Relaxed structures from a DFT study of the aqueous cleavage of the Si-Br bond of SiH2(SiH3)-Br (a cluster model of silicon after a halogen's etch) by water; 3 further explicit waters

They can include metastable forms and fragments. Learned potentials proposed many of the starting structures.

The reactants' complex (1 Br, 13 H, 4 O and 2 Si atoms, singlet), relaxed in B3LYP-D4 in a continuum of water:
20
pbc="F F F"
Si 2.439 -1.072 1.044
Si 0.982 0.601 1.8
Br 1.739 2.586 0.967
O 0.294 0.252 -2.176
O -0.804 -1.815 -0.738
O -1.605 1.977 -1.206
O -2.891 -0.161 -0.036
H 2.534 -1.013 -0.435
H 3.779 -0.827 1.635
H 1.946 -2.406 1.469
H -0.41 0.462 1.326
H 0.998 0.752 3.275
H -0.009 -0.55 -1.68
H 1.221 0.373 -1.921
H -1.148 -2.532 -1.291
H -1.602 -1.305 -0.45
H -0.841 1.451 -1.553
H -1.218 2.593 -0.565
H -2.484 0.669 -0.389
H -2.921 -0.035 0.925

The products' complex (1 Br, 13 H, 4 O and 2 Si atoms, singlet), relaxed in B3LYP-D4 in a continuum of water:
20
pbc="F F F"
Si 1.472 -1.904 -0.911
Si -0.411 -0.992 -1.986
Br 1.874 2.408 -1.473
O -0.73 0.567 -1.452
O 0.601 2.542 1.547
O -1.181 -1.141 2.345
O -1.403 1.054 1.019
H 2.739 -1.326 -1.428
H 1.391 -1.648 0.553
H 1.5 -3.376 -1.129
H -1.632 -1.764 -1.647
H -0.234 -0.991 -3.462
H 0.364 3.458 1.766
H -0.623 1.675 1.295
H -1.901 -1.76 2.142
H 1.055 2.592 0.668
H 0.037 1.202 -1.519
H -0.369 -1.607 2.082
H -1.229 0.834 0.045
H -1.318 0.179 1.545

An intermediate (1 Br, 13 H, 4 O and 2 Si atoms, singlet), relaxed in B3LYP-D4 in a continuum of water:
20
pbc="F F F"
Si -1.286 0.733 -1.716
Si -1.992 -0.959 -0.261
Br -4.253 -0.939 -1.81
O 1.77 -1.472 -0.264
O 2.451 1.136 0.376
O 0.219 1.121 2.02
O -0.517 -1.069 0.864
H 0.076 1.225 -1.358
H -2.214 1.891 -1.653
H -1.23 0.227 -3.11
H -2.906 -0.629 0.846
H -1.876 -2.367 -0.676
H 2.159 -0.586 -0.067
H 2.351 -2.115 0.172
H 3.332 1.366 0.713
H 2.31 1.719 -0.388
H 0.463 1.05 2.955
H 1.068 1.232 1.53
H -0.293 -0.23 1.401
H 0.368 -1.333 0.427

A reactant or product on its own (6 H, 1 O and 2 Si atoms, singlet), relaxed in B3LYP-D4 in a continuum of water:
9
pbc="F F F"
O 1.2 1.192 0.939
Si -0.329 0.684 0.506
Si -0.036 -1.177 -0.893
H 1.281 1.957 1.53
H -1.12 0.325 1.715
H -1.06 1.772 -0.199
H 0.677 -2.265 -0.173
H -1.366 -1.682 -1.326
H 0.752 -0.807 -2.098
